Relaxed structures from a DFT study of the reaction Fe* + NbF5(g) → [1 Nb in Fe's place, with 2 F adsorbed]* + FeF3(g) at a top Fe atom (originally bonded to 5 O) on bare α-Fe2O3(01-12)

They can include metastable forms and reference structures, such as a clean host or a free molecule. Learned potentials proposed many of the starting structures, and made any amorphous part.

A slab (2 F, 59 Fe, 1 Nb and 90 O atoms, net moment 5 μB), relaxed in r2SCAN+rVV10 with the first 50 atoms held:
152
Lattice="11.3597 0 0 0.7456 11.8824 0 0 0 30" pbc="T T F"
O 6.756 0.322 6.004
O 8.846 2.264 6
O 2.361 2.699 6.004
O 4.451 4.641 6
O 9.326 5.075 6.004
O 11.416 7.017 6
O 4.932 7.452 6.004
O 7.021 9.393 6
O 11.896 9.828 6.004
O 2.627 11.77 6
Fe 8.543 0.451 6.428
Fe 1.007 1.45 6.427
Fe 4.148 2.827 6.428
Fe 7.972 3.827 6.427
Fe 11.113 5.204 6.428
Fe 3.577 6.203 6.427
Fe 6.718 7.58 6.428
Fe 10.542 8.58 6.427
Fe 2.323 9.957 6.428
Fe 6.147 10.956 6.427
O 10.634 0.677 7.007
O 4.448 0.952 7.003
O 6.24 3.054 7.007
O 11.413 3.328 7.003
O 1.845 5.43 7.007
O 7.018 5.705 7.003
O 8.81 7.807 7.007
O 2.623 8.081 7.003
O 4.415 10.183 7.007
O 9.588 10.458 7.003
Fe 2.974 0.043 7.816
Fe 6.285 1.32 7.816
Fe 9.939 2.419 7.816
Fe 1.891 3.697 7.816
Fe 5.544 4.796 7.816
Fe 8.855 6.073 7.816
Fe 1.149 7.172 7.816
Fe 4.461 8.45 7.816
Fe 8.114 9.549 7.816
Fe 11.426 10.826 7.816
O 8.187 1.076 8.26
O 1.725 1.498 8.261
O 3.792 3.453 8.26
O 8.69 3.874 8.261
O 10.757 5.829 8.26
O 4.295 6.251 8.261
O 6.363 8.206 8.26
O 11.26 8.627 8.261
O 1.968 10.582 8.26
O 6.865 11.004 8.261
O 5.606 1.511 9.608
O 10.469 1.954 9.611
O 1.211 3.889 9.606
O 6.078 4.332 9.606
O 8.179 6.27 9.605
O 1.682 6.708 9.608
O 3.783 8.648 9.607
O 8.646 9.088 9.61
O 10.745 11.027 9.61
O 4.253 11.461 9.608
Fe 8.84 0.636 9.989
Fe 0.993 1.817 9.984
Fe 4.459 3.01 9.984
Fe 7.958 4.185 9.987
Fe 11.423 5.382 9.983
Fe 3.566 6.565 9.984
Fe 7.033 7.769 9.981
Fe 10.524 8.948 9.983
Fe 2.624 10.142 9.986
Fe 6.136 11.32 9.985
O 3.705 4.807 10.747
O 5.477 6.926 10.749
O 10.673 7.183 10.748
O 1.135 0.057 10.753
O 2.907 2.167 10.75
O 8.093 2.427 10.755
O 9.871 4.538 10.754
O 1.076 9.3 10.753
O 6.286 9.562 10.767
O 8.044 11.666 10.763
Fe 3.055 0.408 11.513
Fe 6.542 1.59 11.535
Fe 10.019 2.768 11.521
Fe 2.156 3.959 11.524
Fe 5.621 5.159 11.515
Fe 9.127 6.332 11.51
Fe 1.226 7.535 11.506
Fe 4.722 8.719 11.509
Fe 11.674 11.121 11.517
Fe 8.187 9.922 11.553
O 4.931 0.257 11.894
O 9.773 0.718 11.915
O 0.541 2.638 11.897
O 5.394 3.09 11.889
O 7.505 5.026 11.888
O 1.004 5.458 11.895
O 3.106 7.396 11.891
O 7.98 7.836 11.888
O 10.072 9.775 11.891
O 3.573 10.213 11.892
O 2.33 0.715 13.245
O 9.266 3.088 13.238
O 2.829 3.521 13.237
O 4.898 5.498 13.228
O 9.783 5.908 13.242
O 0.503 7.85 13.235
O 5.389 8.293 13.238
O 0.985 10.661 13.241
O 7.142 1.104 13.27
O 7.49 10.185 13.34
Fe 7.285 8.047 13.643
Fe 8.975 0.954 13.697
Fe 1.063 2.16 13.696
Fe 4.728 3.259 13.691
Fe 8.046 4.557 13.675
Fe 11.683 5.646 13.688
Fe 3.634 6.911 13.673
Fe 10.653 9.313 13.655
Fe 2.899 10.443 13.673
Fe 6.285 11.7 13.67
O 10.947 1.259 14.506
O 4.792 1.532 14.515
O 6.558 3.691 14.466
O 0.365 3.912 14.486
O 2.159 6.024 14.495
O 7.353 6.328 14.497
O 9.134 8.43 14.523
O 2.952 8.688 14.489
O 4.77 10.79 14.499
O 9.867 11.037 14.49
Fe 4.951 8.9 15.05
Fe 3.071 0.77 15.085
Fe 10 3.115 15.084
Fe 2.463 4.141 15.069
Fe 5.619 5.522 15.072
Fe 9.421 6.501 15.084
Fe 1.214 7.9 15.081
Fe 12.017 11.303 15.081
Fe 6.746 1.955 15.428
O 8.633 1.88 15.456
O 2.165 2.326 15.483
O 4.249 4.285 15.458
O 9.13 4.693 15.489
O 11.212 6.657 15.488
O 4.725 7.087 15.483
O 11.707 9.476 15.471
Nb 8.28 10.202 15.455
O 2.445 11.405 15.492
O 7.349 11.767 15.549
O 6.796 9.012 15.561
F 6.187 2.382 17.064
F 9.079 9.996 17.127

A slab (2 F, 59 Fe, 1 Nb and 90 O atoms, net moment 5 μB), relaxed in r2SCAN+rVV10 with the first 50 atoms held:
152
Lattice="11.3597 0 0 0.7456 11.8824 0 0 0 30" pbc="T T F"
O 6.756 0.322 6.004
O 8.846 2.264 6
O 2.361 2.699 6.004
O 4.451 4.641 6
O 9.326 5.075 6.004
O 11.416 7.017 6
O 4.932 7.452 6.004
O 7.021 9.393 6
O 11.896 9.828 6.004
O 2.627 11.77 6
Fe 8.543 0.451 6.428
Fe 1.007 1.45 6.427
Fe 4.148 2.827 6.428
Fe 7.972 3.827 6.427
Fe 11.113 5.204 6.428
Fe 3.577 6.203 6.427
Fe 6.718 7.58 6.428
Fe 10.542 8.58 6.427
Fe 2.323 9.957 6.428
Fe 6.147 10.956 6.427
O 10.634 0.677 7.007
O 4.448 0.952 7.003
O 6.24 3.054 7.007
O 11.413 3.328 7.003
O 1.845 5.43 7.007
O 7.018 5.705 7.003
O 8.81 7.807 7.007
O 2.623 8.081 7.003
O 4.415 10.183 7.007
O 9.588 10.458 7.003
Fe 2.974 0.043 7.816
Fe 6.285 1.32 7.816
Fe 9.939 2.419 7.816
Fe 1.891 3.697 7.816
Fe 5.544 4.796 7.816
Fe 8.855 6.073 7.816
Fe 1.149 7.172 7.816
Fe 4.461 8.45 7.816
Fe 8.114 9.549 7.816
Fe 11.426 10.826 7.816
O 8.187 1.076 8.26
O 1.725 1.498 8.261
O 3.792 3.453 8.26
O 8.69 3.874 8.261
O 10.757 5.829 8.26
O 4.295 6.251 8.261
O 6.363 8.206 8.26
O 11.26 8.627 8.261
O 1.968 10.582 8.26
O 6.865 11.004 8.261
O 5.61 1.515 9.61
O 10.471 1.959 9.613
O 1.208 3.888 9.606
O 6.078 4.333 9.608
O 8.178 6.272 9.607
O 1.682 6.708 9.607
O 3.783 8.645 9.607
O 8.641 9.089 9.611
O 10.742 11.024 9.606
O 4.255 11.457 9.603
Fe 8.848 0.639 9.986
Fe 0.997 1.812 9.988
Fe 4.451 3.013 9.986
Fe 7.96 4.185 9.987
Fe 11.425 5.386 9.982
Fe 3.565 6.56 9.985
Fe 7.027 7.771 9.984
Fe 10.518 8.949 9.98
Fe 2.631 10.141 9.985
Fe 6.132 11.318 9.984
O 1.131 0.05 10.739
O 2.907 2.163 10.748
O 10.671 7.188 10.748
O 8.101 2.429 10.756
O 9.872 4.545 10.756
O 3.701 4.8 10.752
O 5.476 6.923 10.751
O 1.075 9.3 10.751
O 6.284 9.561 10.771
O 8.049 11.673 10.768
Fe 3.05 0.404 11.524
Fe 6.545 1.592 11.515
Fe 10.046 2.783 11.521
Fe 2.137 3.951 11.527
Fe 5.618 5.158 11.514
Fe 9.125 6.34 11.506
Fe 1.223 7.536 11.508
Fe 4.713 8.723 11.515
Fe 11.69 11.1 11.51
Fe 8.182 9.928 11.558
O 4.94 0.254 11.883
O 9.79 0.709 11.898
O 0.553 2.635 11.916
O 5.4 3.085 11.897
O 7.503 5.025 11.89
O 1.001 5.462 11.894
O 3.103 7.395 11.887
O 7.975 7.839 11.893
O 10.067 9.773 11.891
O 3.573 10.216 11.894
O 2.331 0.679 13.237
O 9.276 3.091 13.239
O 2.816 3.516 13.239
O 4.887 5.492 13.228
O 9.776 5.91 13.244
O 0.5 7.851 13.234
O 5.381 8.287 13.244
O 0.969 10.663 13.248
O 7.189 1.133 13.261
O 7.477 10.201 13.344
Fe 7.273 8.047 13.647
Fe 9.1 0.93 13.675
Fe 1.161 2.082 13.724
Fe 4.688 3.264 13.682
Fe 8.06 4.577 13.672
Fe 11.685 5.639 13.692
Fe 3.623 6.921 13.67
Fe 10.654 9.313 13.654
Fe 2.904 10.522 13.693
Fe 6.204 11.668 13.664
O 10.939 1.266 14.511
O 4.83 1.537 14.489
O 6.567 3.688 14.476
O 0.365 3.916 14.494
O 2.159 6.024 14.497
O 7.345 6.327 14.498
O 9.125 8.437 14.522
O 2.951 8.704 14.487
O 4.762 10.765 14.505
O 9.866 11.04 14.487
Fe 6.823 1.863 15.048
Fe 10.021 3.134 15.069
Fe 2.445 4.136 15.087
Fe 5.605 5.529 15.058
Fe 9.428 6.513 15.086
Fe 1.222 7.906 15.076
Fe 4.924 8.895 15.061
Fe 12.008 11.287 15.105
Nb 8.259 10.204 15.447
Fe 3.178 0.741 15.481
O 8.612 1.909 15.481
O 2.15 2.333 15.467
O 4.253 4.27 15.463
O 9.135 4.7 15.491
O 11.214 6.662 15.488
O 4.714 7.082 15.493
O 11.693 9.466 15.478
O 2.425 11.412 15.487
O 7.357 11.79 15.546
O 6.784 9.015 15.56
F 3.976 0.572 17.069
F 9.073 10.005 17.113

A slab (2 F, 59 Fe, 1 Nb and 90 O atoms, net moment 5 μB), relaxed in r2SCAN+rVV10 with the first 50 atoms held:
152
Lattice="11.3597 0 0 0.7456 11.8824 0 0 0 30" pbc="T T F"
O 6.756 0.322 6.004
O 8.846 2.264 6
O 2.361 2.699 6.004
O 4.451 4.641 6
O 9.326 5.075 6.004
O 11.416 7.017 6
O 4.932 7.452 6.004
O 7.021 9.393 6
O 11.896 9.828 6.004
O 2.627 11.77 6
Fe 8.543 0.451 6.428
Fe 1.007 1.45 6.427
Fe 4.148 2.827 6.428
Fe 7.972 3.827 6.427
Fe 11.113 5.204 6.428
Fe 3.577 6.203 6.427
Fe 6.718 7.58 6.428
Fe 10.542 8.58 6.427
Fe 2.323 9.957 6.428
Fe 6.147 10.956 6.427
O 10.634 0.677 7.007
O 4.448 0.952 7.003
O 6.24 3.054 7.007
O 11.413 3.328 7.003
O 1.845 5.43 7.007
O 7.018 5.705 7.003
O 8.81 7.807 7.007
O 2.623 8.081 7.003
O 4.415 10.183 7.007
O 9.588 10.458 7.003
Fe 2.974 0.043 7.816
Fe 6.285 1.32 7.816
Fe 9.939 2.419 7.816
Fe 1.891 3.697 7.816
Fe 5.544 4.796 7.816
Fe 8.855 6.073 7.816
Fe 1.149 7.172 7.816
Fe 4.461 8.45 7.816
Fe 8.114 9.549 7.816
Fe 11.426 10.826 7.816
O 8.187 1.076 8.26
O 1.725 1.498 8.261
O 3.792 3.453 8.26
O 8.69 3.874 8.261
O 10.757 5.829 8.26
O 4.295 6.251 8.261
O 6.363 8.206 8.26
O 11.26 8.627 8.261
O 1.968 10.582 8.26
O 6.865 11.004 8.261
O 5.606 1.514 9.61
O 10.469 1.952 9.607
O 1.21 3.891 9.606
O 6.08 4.335 9.61
O 8.176 6.27 9.605
O 1.683 6.708 9.608
O 3.784 8.645 9.607
O 8.645 9.092 9.611
O 10.745 11.023 9.608
O 4.251 11.459 9.607
Fe 8.847 0.636 9.986
Fe 0.991 1.819 9.984
Fe 4.453 3.019 9.986
Fe 7.963 4.187 9.988
Fe 11.422 5.386 9.985
Fe 3.566 6.557 9.988
Fe 7.032 7.772 9.982
Fe 10.524 8.942 9.984
Fe 2.626 10.137 9.984
Fe 6.131 11.318 9.982
O 1.136 0.054 10.75
O 8.093 2.425 10.745
O 2.908 2.168 10.75
O 9.872 4.54 10.751
O 3.707 4.803 10.75
O 5.481 6.924 10.752
O 10.667 7.181 10.75
O 1.075 9.297 10.753
O 6.284 9.564 10.768
O 8.042 11.674 10.767
Fe 3.039 0.412 11.514
Fe 6.543 1.594 11.511
Fe 10.024 2.779 11.521
Fe 2.148 3.962 11.526
Fe 5.648 5.16 11.518
Fe 9.114 6.329 11.517
Fe 1.221 7.528 11.515
Fe 4.72 8.715 11.51
Fe 11.682 11.108 11.511
Fe 8.191 9.926 11.551
O 4.924 0.257 11.888
O 9.786 0.709 11.899
O 0.546 2.635 11.892
O 5.401 3.086 11.897
O 7.522 5.021 11.906
O 1 5.461 11.899
O 3.105 7.391 11.891
O 7.98 7.844 11.888
O 10.071 9.776 11.892
O 3.569 10.211 11.892
O 2.315 0.725 13.241
O 9.276 3.041 13.236
O 2.818 3.536 13.241
O 4.892 5.486 13.226
O 9.778 5.9 13.244
O 0.497 7.859 13.235
O 5.389 8.294 13.237
O 0.977 10.659 13.248
O 7.169 1.123 13.264
O 7.487 10.202 13.336
Fe 7.287 8.044 13.648
Fe 6.24 11.657 13.643
Fe 9.115 1.018 13.695
Fe 1.029 2.183 13.714
Fe 4.695 3.294 13.678
Fe 8.152 4.488 13.695
Fe 11.667 5.625 13.701
Fe 3.624 6.905 13.675
Fe 10.652 9.322 13.659
Fe 2.883 10.431 13.671
O 10.947 1.241 14.521
O 4.805 1.54 14.506
O 6.568 3.689 14.472
O 0.375 3.91 14.483
O 2.154 6.024 14.504
O 7.343 6.34 14.498
O 9.126 8.447 14.525
O 2.948 8.68 14.489
O 4.757 10.78 14.489
O 9.864 11.059 14.494
Fe 6.815 1.866 15.045
Fe 5.64 5.531 15.048
Fe 4.947 8.889 15.048
Fe 3.057 0.769 15.06
Fe 2.451 4.143 15.097
Fe 9.399 6.505 15.092
Fe 1.204 7.887 15.08
Fe 12.019 11.287 15.109
Nb 8.28 10.226 15.444
O 8.588 1.902 15.481
O 2.183 2.324 15.476
Fe 10.103 3.108 15.494
O 4.262 4.282 15.467
O 9.096 4.709 15.471
O 11.199 6.652 15.478
O 4.726 7.08 15.48
O 11.7 9.468 15.478
O 2.451 11.392 15.488
O 6.792 9.035 15.556
O 7.328 11.792 15.562
F 10.872 2.938 17.092
F 9.059 10.015 17.123

A molecule (3 F and 1 Fe atoms, net moment 5 μB), relaxed in r2SCAN+rVV10:
4
pbc="F F F"
Fe 0 0 0
F -1.412 0.021 -1.038
F 1.032 -1.416 0.047
F 0.38 1.395 0.991
